Relaxed structures: Zn3Ga2Se6

In Zn3Ga2Se6, one Se atom in 18 (site 1 of 4) was replaced by S, As or Sb. All runs used one cell of 33 atoms, in which the atoms and the lattice relaxed.

S substituting for Se (site 1 of 4) in Zn3Ga2Se6 (R3), 1 in 18, relaxed in r2SCAN:
33
Lattice="-6.8445 0 0 -3.4222 -5.9275 0 0 0 19.2961" pbc="T T T"
Se -3.422 -1.976 0.744
Se -6.844 -3.952 0.798
Se 0 0 1.007
Ga -6.844 -3.952 3.242
Ga -3.422 -1.976 3.189
Se -4.54 -3.977 3.977
Se -1.131 -1.944 3.977
Se -4.596 -0.007 3.977
Zn -7.876 -5.822 6.434
Zn -4.709 -3.91 6.434
Zn -7.948 -2.123 6.434
Se 0 0 7.192
Se -3.422 -1.976 7.277
Se -6.844 -3.952 7.46
Ga 0 0 9.631
Ga -3.422 -1.976 9.724
Se -7.988 -5.896 10.444
Se -4.589 -3.97 10.444
Se -7.956 -1.989 10.444
Zn -4.411 -3.913 12.903
Zn -1.251 -1.863 12.903
Zn -4.605 -0.151 12.903
Se -6.844 -3.952 13.614
S 0 0 13.71
Se -3.422 -1.976 13.873
Ga -6.844 -3.952 16.044
Ga 0 0 16.049
Se -4.547 -3.926 16.812
Se -1.171 -1.975 16.812
Se -4.549 -0.027 16.812
Zn -8.137 -5.893 19.269
Zn -4.517 -4.1 19.269
Zn -7.879 -1.862 19.269

S substituting for Se (site 1 of 4) in Zn3Ga2Se6 (R3), 1 in 18, relaxed in PBEsol:
33
Lattice="-6.7839 0 0 -3.392 -5.8751 0 0 0 19.1499" pbc="T T T"
Se -3.392 -1.958 0.735
Se -6.784 -3.917 0.775
Se 0 0 1.042
Ga -6.784 -3.917 3.217
Ga -3.392 -1.958 3.178
Se -4.475 -3.991 3.94
Se -1.09 -1.88 3.94
Se -4.611 -0.004 3.94
Zn -7.806 -5.762 6.379
Zn -4.675 -3.879 6.379
Zn -7.871 -2.11 6.379
Se 0 0 7.134
Se -3.392 -1.958 7.206
Se -6.784 -3.917 7.446
Ga 0 0 9.57
Ga -3.392 -1.958 9.652
Se -7.888 -5.796 10.36
Se -4.604 -3.933 10.36
Se -7.86 -2.021 10.36
Zn -4.371 -3.874 12.8
Zn -1.243 -1.848 12.8
Zn -4.562 -0.152 12.8
Se -6.784 -3.917 13.508
S 0 0 13.59
Se -3.392 -1.958 13.805
Ga -6.784 -3.917 15.937
Ga 0 0 15.928
Se -4.475 -3.844 16.678
Se -1.217 -1.954 16.678
Se -4.483 -0.077 16.678
Zn -8.073 -5.845 19.117
Zn -4.47 -4.069 19.117
Zn -7.809 -1.836 19.117

As substituting for Se (site 1 of 4) in Zn3Ga2Se6 (R3), 1 in 18, relaxed in r2SCAN:
33
Lattice="-6.8411 0 0 -3.4206 -5.9246 0 0 0 19.4375" pbc="T T T"
Zn -8.126 -5.889 -0.001
Zn -4.52 -4.093 -0.001
Zn -7.878 -1.868 -0.001
Se -6.841 -3.95 0.842
Se -3.421 -1.975 0.79
Se 0 0 1.03
Ga -3.421 -1.975 3.228
Ga -6.841 -3.95 3.279
Se -4.535 -3.981 4.015
Se -1.126 -1.937 4.015
Se -4.601 -0.006 4.015
Zn -7.88 -5.818 6.469
Zn -4.704 -3.915 6.469
Zn -7.94 -2.116 6.469
Se -3.421 -1.975 7.3
Se 0 0 7.252
Se -6.841 -3.95 7.493
Ga -3.421 -1.975 9.743
Ga 0 0 9.698
Se -7.96 -5.885 10.476
Se -4.606 -3.951 10.476
Se -7.958 -2.013 10.476
Zn -4.44 -3.897 12.943
Zn -1.246 -1.897 12.943
Zn -4.576 -0.131 12.943
Se -6.841 -3.95 13.752
As 0 0 13.769
Se -3.421 -1.975 13.943
Ga -6.841 -3.95 16.231
Ga 0 0 16.172
Se -4.544 -3.913 16.992
Se -1.181 -1.979 16.992
Se -4.537 -0.033 16.992

As substituting for Se (site 1 of 4) in Zn3Ga2Se6 (R3), 1 in 18, relaxed in PBEsol:
33
Lattice="-6.7768 0 0 -3.3884 -5.8689 0 0 0 19.299" pbc="T T T"
Se -6.777 -3.913 0.819
Se -3.388 -1.956 0.784
Se 0 0 1.065
Ga -3.388 -1.956 3.22
Ga -6.777 -3.913 3.256
Se -4.467 -3.996 3.981
Se -1.083 -1.87 3.981
Se -4.615 -0.003 3.981
Zn -7.806 -5.753 6.416
Zn -4.668 -3.883 6.416
Zn -7.856 -2.101 6.416
Se -3.388 -1.956 7.232
Se 0 0 7.202
Se -6.777 -3.913 7.484
Ga 0 0 9.646
Ga -3.388 -1.956 9.672
Se -7.852 -5.781 10.395
Se -4.621 -3.91 10.395
Se -7.857 -2.047 10.395
Zn -4.402 -3.845 12.84
Zn -1.246 -1.89 12.84
Zn -4.518 -0.134 12.84
Se -6.777 -3.913 13.655
As 0 0 13.652
Se -3.388 -1.956 13.889
Ga -6.777 -3.913 16.13
Ga 0 0 16.054
Se -4.469 -3.828 16.864
Se -1.227 -1.956 16.864
Se -4.469 -0.084 16.864
Zn -8.057 -5.838 19.291
Zn -4.469 -4.058 19.291
Zn -7.804 -1.841 19.291

Sb substituting for Se (site 1 of 4) in Zn3Ga2Se6 (R3), 1 in 18, relaxed in r2SCAN:
33
Lattice="-6.8713 0 0 -3.4357 -5.9507 0 0 0 19.6026" pbc="T T T"
Zn -8.151 -5.911 0.051
Zn -4.548 -4.103 0.051
Zn -7.915 -1.887 0.051
Se -3.436 -1.984 0.834
Se -6.871 -3.967 0.894
Se 0 0 1.048
Ga -6.871 -3.967 3.33
Ga -3.436 -1.984 3.274
Se -4.559 -3.992 4.055
Se -1.135 -1.952 4.055
Se -4.613 -0.007 4.055
Zn -7.918 -5.84 6.509
Zn -4.726 -3.937 6.509
Zn -7.97 -2.125 6.509
Se -3.436 -1.984 7.322
Se 0 0 7.306
Se -6.871 -3.967 7.523
Ga -3.436 -1.984 9.755
Ga 0 0 9.757
Se -7.981 -5.915 10.501
Se -4.63 -3.954 10.501
Se -8.003 -2.032 10.501
Zn -4.537 -3.808 12.959
Zn -1.305 -2.025 12.959
Zn -4.465 -0.118 12.959
Se -6.871 -3.967 13.89
Sb 0 0 13.88
Se -3.436 -1.984 14.03
Ga -6.871 -3.967 16.425
Ga 0 0 16.456
Se -4.577 -3.922 17.201
Se -1.186 -2.003 17.201
Se -4.544 -0.026 17.201

Sb substituting for Se (site 1 of 4) in Zn3Ga2Se6 (R3), 1 in 18, relaxed in PBEsol:
33
Lattice="-6.8087 0 0 -3.4044 -5.8965 0 0 0 19.4517" pbc="T T T"
Zn -8.083 -5.862 0.043
Zn -4.499 -4.069 0.043
Zn -7.844 -1.862 0.043
Se -3.404 -1.966 0.827
Se -6.809 -3.931 0.87
Se 0 0 1.079
Ga -6.809 -3.931 3.306
Ga -3.404 -1.966 3.264
Se -4.491 -4.007 4.018
Se -1.093 -1.886 4.018
Se -4.629 -0.004 4.018
Zn -7.847 -5.778 6.454
Zn -4.69 -3.907 6.454
Zn -7.889 -2.108 6.454
Se -3.404 -1.966 7.248
Se 0 0 7.252
Se -6.809 -3.931 7.507
Ga -3.404 -1.966 9.681
Ga 0 0 9.702
Se -7.875 -5.813 10.414
Se -4.646 -3.914 10.414
Se -7.905 -2.067 10.414
Zn -4.497 -3.759 12.852
Zn -1.305 -2.015 12.852
Zn -4.411 -0.123 12.852
Se -6.809 -3.931 13.783
Sb 0 0 13.755
Se -3.404 -1.966 13.966
Ga -6.809 -3.931 16.308
Ga 0 0 16.326
Se -4.505 -3.839 17.061
Se -1.231 -1.981 17.061
Se -4.477 -0.076 17.061
